Relaxed structures from a DFT study of an O vacancy holding one H in amorphous In-Ga-Zn oxide (In:Ga:Zn = 5:1:3)

They can include metastable forms and reference structures, such as a clean host or a free molecule. Learned potentials proposed many of the starting structures, and made any amorphous part.

A periodic cell (Ga8HIn40O95Zn24, charge +1), relaxed in HSE06:
168
Lattice="13.0195 0 0 0 13.0195 0 0 0 13.0195" pbc="T T T"
O 5.557 0.453 0.129
O 10.886 10.445 0.113
O 0.453 8.441 0.158
In 1.209 0.953 0.264
In 2.703 8.922 0.389
O 9.513 2.28 0.507
O 12.149 0.504 0.624
O 11.175 6.917 0.636
In 8.876 7.266 0.594
O 6.904 7.925 0.599
In 11.616 2.727 0.692
O 4.152 5.022 0.67
In 3.866 12.339 0.69
In 7.925 3.696 0.767
In 2.234 3.98 0.926
O 2.471 10.872 0.909
Ga 6.238 9.592 0.972
In 5.125 6.871 1.099
O 5.973 3.019 1.198
H 11.237 6.232 1.32
O 0.621 2.668 1.399
Zn 9.072 0.602 1.493
In 11.886 9.116 1.468
Zn 9.384 10.728 1.531
O 4.707 8.929 1.766
O 7.405 10.825 1.752
O 2.377 0.553 2.009
Zn 5.781 1.15 2.031
O 9.748 8.84 1.952
O 11.037 3.801 2.384
Zn 12.079 12.696 2.397
O 8.869 6.294 2.641
O 2.13 8.624 2.564
Zn 1.636 10.689 2.627
O 12.722 10.835 2.619
O 10.116 12.309 2.558
In 4.782 4.053 2.666
O 4.869 12.466 2.68
O 7.597 0.654 2.757
O 2.787 3.502 2.824
O 7.974 3.903 2.827
O 5.582 5.932 2.85
In 12.725 4.956 3.094
Ga 1.558 2.022 3.254
Ga 9.703 4.437 3.451
O 12.018 8.385 3.485
O 0.094 0.803 3.593
O 5.421 2.276 3.631
Zn 7.272 5.787 3.641
In 6.571 11.634 3.552
In 10.054 7.634 3.711
Zn 0.916 7.724 3.698
In 3.891 9.129 3.684
Zn 3.262 12.764 3.833
In 7.52 2.228 4.108
O 2.715 10.917 4.234
O 0.594 3.403 4.288
O 10.865 5.685 4.312
O 5.654 10.024 4.449
Zn 9.58 12.256 4.408
In 12.325 10.264 4.645
O 2.76 1.355 4.825
O 9.185 3.306 4.925
O 4.081 4.42 5.012
O 0.971 6.327 4.967
In 2.059 4.589 5.084
O 4.258 7.663 5.147
O 7.76 12.327 5.145
Ga 12.791 0.617 5.347
O 10.41 10.708 5.301
In 4.575 2.414 5.523
O 6.914 5.579 5.546
O 9.157 7.934 5.541
O 0.829 9.151 5.498
O 10.881 0.582 5.569
O 0.127 11.884 5.826
Zn 4.945 5.961 5.854
O 6.656 2.427 5.975
Zn 10.342 2.35 6.127
Zn 10.806 5.726 6.229
In 5.311 9.03 6.29
In 1.926 10.691 6.439
Zn 0.54 7.496 6.476
O 0.432 1.667 6.74
In 7.775 3.983 6.72
Zn 7.926 6.898 6.687
O 11.426 3.918 6.79
O 3.236 12.27 6.822
Ga 7.314 12.076 6.921
In 10.203 8.855 7.017
In 10.874 12.032 7.022
O 1.437 4.468 7.135
O 11.654 7.226 7.209
In 2.34 0.984 7.271
O 9.154 5.436 7.347
O 6.274 10.611 7.322
O 3.821 2.389 7.44
Ga 0.032 3.362 7.377
O 3.555 9.587 7.373
O 6.423 7.756 7.508
O 11.592 10.147 7.618
O 9.203 2.53 7.705
O 6.333 0.304 7.837
O 4.416 5.509 7.814
O 8.926 11.897 7.853
Zn 4.503 11.343 7.951
O 1.252 7.468 8.283
Zn 7.622 1.66 8.39
In 2.323 5.645 8.589
O 8.946 8.547 8.642
O 11.973 12.783 8.584
O 6.795 3.529 8.659
In 10.304 4.101 8.698
O 1.455 10.623 8.748
Zn 7.052 9.352 8.752
In 4.685 3.614 8.909
O 12.396 3.245 9.155
In 12.28 7.236 9.242
O 1.735 0.706 9.32
In 5.426 6.825 9.252
In 2.821 8.858 9.268
In 12.404 10.863 9.341
Zn 5.651 0.273 9.674
O 5.133 8.876 9.657
Ga 8.648 11.838 9.733
In 12.585 1.223 9.853
O 2.705 4.022 9.936
O 10.465 6.062 9.86
O 7.42 6.393 9.877
O 3.327 6.89 9.921
O 4.375 11.797 9.858
Ga 9.01 7.269 9.97
O 7.872 0.516 10.082
O 7.315 10.695 10.173
O 4.753 1.896 10.318
O 12.086 8.972 10.405
In 2.253 11.794 10.401
O 9.348 3.597 10.474
In 7.355 4.454 10.54
O 0.209 5.999 10.531
O 10.252 11.253 10.453
O 5.26 4.938 10.643
In 2.638 2.002 10.729
Zn 5.457 10.356 10.828
Zn 0.241 4.053 10.933
O 10.948 1.089 11.147
O 2.368 9.726 11.195
O 0.062 11.624 11.229
Zn 10.327 9.538 11.367
In 8.984 1.639 11.47
O 0.632 2.143 11.466
Zn 10.212 4.985 11.634
In 3.493 5.623 11.634
O 9.29 8.011 11.644
Zn 0.452 9.686 11.665
O 7.229 2.852 11.886
O 2.637 0.032 12.036
In 11.154 12.303 12.149
In 5.231 2.407 12.36
O 11.854 4.374 12.4
O 1.609 5.213 12.488
In 12.963 6.394 12.588
O 3.84 7.472 12.615
O 3.191 2.604 12.671
O 8.576 5.341 12.701
O 5.579 10.78 12.719
O 8.82 12.724 12.761
Zn 7.008 12.147 12.862

A periodic cell (Ga8HIn40O95Zn24, charge +1), relaxed in r2SCAN:
168
Lattice="13.0195 0 0 0 13.0195 0 0 0 13.0195" pbc="T T T"
O 10.918 10.524 0.015
In 1.051 0.863 0.128
O 0.612 8.458 0.118
O 6.957 8.103 0.235
Zn 6.923 12.478 0.179
O 5.385 0.756 0.392
In 8.986 7.446 0.421
O 11.176 7.253 0.485
In 2.775 8.59 0.536
O 12.043 0.529 0.604
O 9.514 2.364 0.566
In 3.825 12.22 0.568
In 7.98 4.042 0.762
O 5.744 4.399 0.795
Ga 6.212 9.681 0.799
O 2.535 10.64 0.78
In 11.581 2.81 0.87
In 5.521 6.75 0.969
In 2.152 4.003 1.128
O 0.639 2.604 1.255
In 11.88 9.127 1.342
Zn 9.373 10.871 1.393
Zn 9.116 0.704 1.544
H 9.871 4.708 1.569
O 4.761 8.867 1.602
O 7.35 10.919 1.625
O 2.114 0.097 1.834
O 9.716 9.037 1.891
O 3.285 2.527 2.192
Zn 4.805 1.244 2.266
O 8.512 6.628 2.411
Zn 12.087 12.722 2.384
O 12.783 10.856 2.522
Zn 1.722 11.148 2.471
O 2.851 5.278 2.591
O 2.198 8.327 2.559
O 10.145 12.345 2.557
O 7.547 0.547 2.678
O 7.82 3.932 2.825
In 4.745 4.306 2.786
O 4.707 12.402 2.826
O 11.209 3.107 2.922
O 5.577 6.223 2.935
Ga 1.843 1.688 3.179
Ga 9.688 4.222 3.176
O 11.971 8.366 3.381
O 5.524 2.479 3.516
In 9.975 7.618 3.473
In 6.576 11.689 3.469
O 0.207 0.751 3.588
In 3.901 8.948 3.564
Zn 7.293 5.871 3.676
Zn 0.827 7.758 3.652
In 7.531 2.118 3.997
O 1.188 3.319 4.037
In 12.419 4.311 4.118
O 10.677 5.597 4.09
O 2.609 10.688 4.205
O 5.587 10.022 4.35
Zn 9.594 12.188 4.383
In 12.354 10.225 4.497
Zn 3.522 12.352 4.465
In 2.304 4.974 4.661
O 0.573 6.141 4.699
O 2.974 1.189 4.757
O 9.146 3.232 4.838
O 4.241 4.434 4.992
O 7.79 12.287 5.115
O 4.139 7.579 5.189
Ga 12.843 0.527 5.327
O 10.432 10.611 5.288
O 0.746 8.986 5.448
O 10.938 0.5 5.515
In 4.644 2.42 5.476
O 9.314 7.664 5.476
O 7.005 5.604 5.58
O 0.147 11.781 5.788
O 6.696 2.32 5.916
Zn 5.079 5.998 5.914
Zn 10.385 2.3 5.972
Zn 10.586 5.84 6.042
O 11.696 3.861 6.094
In 5.283 9.032 6.192
Zn 0.416 7.319 6.375
In 1.87 10.526 6.426
O 0.551 1.65 6.626
In 7.829 3.908 6.613
O 3.307 12.19 6.59
O 1.508 4.589 6.829
Zn 7.974 6.917 6.84
In 10.272 8.864 6.837
Ga 7.347 12.086 6.897
In 10.918 11.984 7.012
Ga 0.147 3.414 7.12
In 2.432 0.929 7.214
O 11.626 7.13 7.161
O 6.277 10.616 7.232
O 9.225 5.329 7.326
O 3.906 2.343 7.412
O 6.336 7.747 7.444
O 3.576 9.58 7.351
O 9.357 2.505 7.625
O 11.603 10.101 7.671
O 6.405 0.328 7.835
O 4.492 5.484 7.784
O 8.963 11.927 7.825
Zn 4.536 11.347 7.886
O 1.25 7.44 8.15
O 8.872 8.406 8.342
Zn 7.766 1.648 8.381
In 2.386 5.642 8.389
O 12.093 12.784 8.507
O 6.913 3.49 8.635
O 1.484 10.663 8.645
In 10.313 4.105 8.704
Zn 7.03 9.339 8.663
O 12.321 3.297 8.803
In 4.798 3.593 8.86
O 1.818 0.738 9.246
In 12.327 7.23 9.201
In 2.855 8.856 9.235
In 5.424 6.833 9.278
In 12.47 10.873 9.353
Zn 5.736 0.353 9.672
In 12.587 1.34 9.69
O 7.46 6.369 9.671
O 5.158 8.901 9.684
Ga 8.677 11.856 9.712
O 2.702 4.032 9.753
O 10.49 6.088 9.826
Ga 9.02 7.298 9.839
O 4.423 11.883 9.759
O 3.294 6.866 9.877
O 7.34 10.683 10.043
O 7.918 0.544 10.092
In 2.318 11.859 10.321
O 4.839 1.95 10.379
O 12.244 8.975 10.427
O 10.317 11.276 10.374
O 9.368 3.595 10.486
O 0.215 5.945 10.514
In 7.398 4.504 10.569
O 5.288 4.943 10.597
In 2.716 2.069 10.685
Zn 5.513 10.462 10.773
O 10.966 1.129 11.021
O 2.503 9.807 11.08
Zn 0.308 4.11 11.192
O 0.179 11.691 11.24
O 0.672 2.205 11.322
Zn 10.476 9.547 11.318
O 9.239 8.173 11.421
In 9.008 1.676 11.541
In 3.308 5.409 11.467
Zn 10.237 5.036 11.619
Zn 0.654 9.776 11.727
O 2.695 0.205 11.976
O 7.28 2.903 12.042
In 11.161 12.363 12.065
O 3.318 3.351 12.389
O 8.505 5.53 12.414
In 5.268 2.682 12.453
O 11.8 4.403 12.492
In 12.819 6.531 12.524
O 1.466 5.258 12.643
O 5.531 11.032 12.664
O 3.841 6.939 12.808
O 8.796 12.792 12.806

A periodic cell (Ga8HIn40O95Zn24, charge +1), relaxed in HSE06:
168
Lattice="13.0195 0 0 0 13.0195 0 0 0 13.0195" pbc="T T T"
O 10.925 10.529 0.019
In 1.053 0.876 0.13
O 0.626 8.457 0.125
Zn 6.899 12.469 0.19
O 6.965 8.102 0.264
O 5.352 0.752 0.392
In 8.995 7.438 0.43
O 11.192 7.265 0.487
In 3.804 12.216 0.544
O 12.058 0.517 0.591
O 9.515 2.366 0.563
In 2.771 8.557 0.598
In 7.974 4.035 0.747
O 5.739 4.382 0.784
Ga 6.208 9.678 0.82
O 2.574 10.608 0.798
In 11.567 2.823 0.87
In 5.523 6.757 0.963
In 2.15 3.985 1.112
O 0.617 2.623 1.203
In 11.876 9.132 1.342
Zn 9.373 10.87 1.405
Zn 9.102 0.699 1.548
H 9.876 4.717 1.55
O 4.772 8.85 1.628
O 7.34 10.917 1.648
O 2.114 0.085 1.811
O 9.727 9.035 1.893
O 3.252 2.51 2.186
Zn 4.777 1.238 2.275
O 8.539 6.641 2.427
Zn 12.092 12.715 2.374
O 12.787 10.849 2.532
Zn 1.725 11.153 2.467
O 2.843 5.243 2.577
O 2.221 8.297 2.599
O 10.146 12.346 2.561
O 7.553 0.56 2.711
O 7.829 3.946 2.802
In 4.735 4.311 2.763
O 11.216 3.134 2.91
O 5.584 6.201 2.907
O 4.716 12.408 2.853
Ga 1.851 1.682 3.207
Ga 9.693 4.241 3.163
O 11.973 8.377 3.376
O 5.506 2.506 3.495
In 9.989 7.628 3.48
In 6.575 11.697 3.482
O 0.224 0.74 3.595
In 3.911 8.97 3.583
Zn 7.293 5.875 3.663
Zn 0.819 7.767 3.677
In 7.511 2.159 3.973
O 1.169 3.319 4.025
In 12.411 4.316 4.123
O 10.683 5.604 4.093
O 2.607 10.688 4.21
O 5.579 10.043 4.372
Zn 9.6 12.173 4.39
In 12.358 10.23 4.502
Zn 3.533 12.347 4.48
In 2.291 4.953 4.64
O 0.585 6.131 4.705
O 2.996 1.2 4.756
O 9.136 3.237 4.817
O 4.221 4.448 4.981
O 7.795 12.243 5.12
O 4.176 7.601 5.185
Ga 12.851 0.518 5.334
O 10.454 10.612 5.299
O 10.953 0.5 5.535
In 4.64 2.447 5.464
O 9.34 7.68 5.482
O 0.734 8.993 5.466
O 7.01 5.604 5.576
O 0.155 11.775 5.782
O 6.681 2.352 5.883
Zn 5.08 6 5.906
Zn 10.374 2.307 5.955
Zn 10.588 5.851 6.047
O 11.704 3.851 6.079
In 5.291 9.04 6.202
Zn 0.424 7.319 6.391
In 1.867 10.534 6.427
O 0.575 1.647 6.616
In 7.827 3.908 6.603
O 3.293 12.2 6.597
O 1.502 4.58 6.841
Zn 7.977 6.921 6.827
In 10.279 8.859 6.86
Ga 7.351 12.08 6.9
In 10.909 11.993 7.025
Ga 0.143 3.403 7.114
In 2.447 0.943 7.222
O 11.633 7.138 7.181
O 6.273 10.62 7.241
O 9.225 5.317 7.317
O 3.57 9.579 7.348
O 3.917 2.352 7.402
O 6.34 7.749 7.44
O 9.344 2.518 7.608
O 11.57 10.122 7.689
O 6.421 0.336 7.825
O 4.497 5.484 7.785
O 8.963 11.937 7.833
Zn 4.526 11.341 7.882
O 1.256 7.411 8.166
O 8.876 8.394 8.349
Zn 7.773 1.654 8.392
In 2.404 5.631 8.381
O 12.088 12.787 8.518
O 6.906 3.496 8.629
O 1.476 10.671 8.621
In 10.293 4.097 8.701
Zn 7.033 9.339 8.667
O 12.284 3.273 8.775
In 4.799 3.596 8.859
O 1.834 0.743 9.242
In 12.332 7.216 9.213
In 2.87 8.848 9.226
In 5.43 6.828 9.27
In 12.481 10.872 9.343
Zn 5.718 0.361 9.646
In 12.564 1.347 9.691
O 7.455 6.366 9.692
O 5.162 8.887 9.683
Ga 8.677 11.862 9.719
O 2.715 4.038 9.753
O 10.483 6.076 9.813
Ga 9.019 7.287 9.847
O 4.418 11.885 9.752
O 3.303 6.862 9.869
O 7.338 10.691 10.041
O 7.932 0.552 10.092
In 2.309 11.866 10.294
O 4.827 1.955 10.375
O 12.247 8.972 10.407
O 10.306 11.281 10.39
O 9.354 3.588 10.48
O 0.184 5.953 10.547
In 7.391 4.496 10.563
O 5.289 4.946 10.587
In 2.71 2.074 10.679
Zn 5.513 10.462 10.768
O 10.96 1.117 11.029
O 2.5 9.832 11.027
Zn 0.309 4.115 11.233
O 0.174 11.67 11.22
O 0.672 2.206 11.294
Zn 10.482 9.547 11.318
O 9.257 8.157 11.429
In 3.318 5.414 11.463
In 9.007 1.665 11.552
Zn 10.231 5.031 11.609
Zn 0.673 9.748 11.703
O 2.669 0.199 11.967
O 7.273 2.903 12.036
In 11.191 12.351 12.054
In 5.265 2.674 12.449
O 3.323 3.352 12.379
O 8.508 5.526 12.425
O 11.789 4.41 12.505
In 12.826 6.533 12.544
O 1.476 5.263 12.645
O 5.526 11.017 12.676
O 3.839 6.936 12.821
O 8.76 12.809 12.816
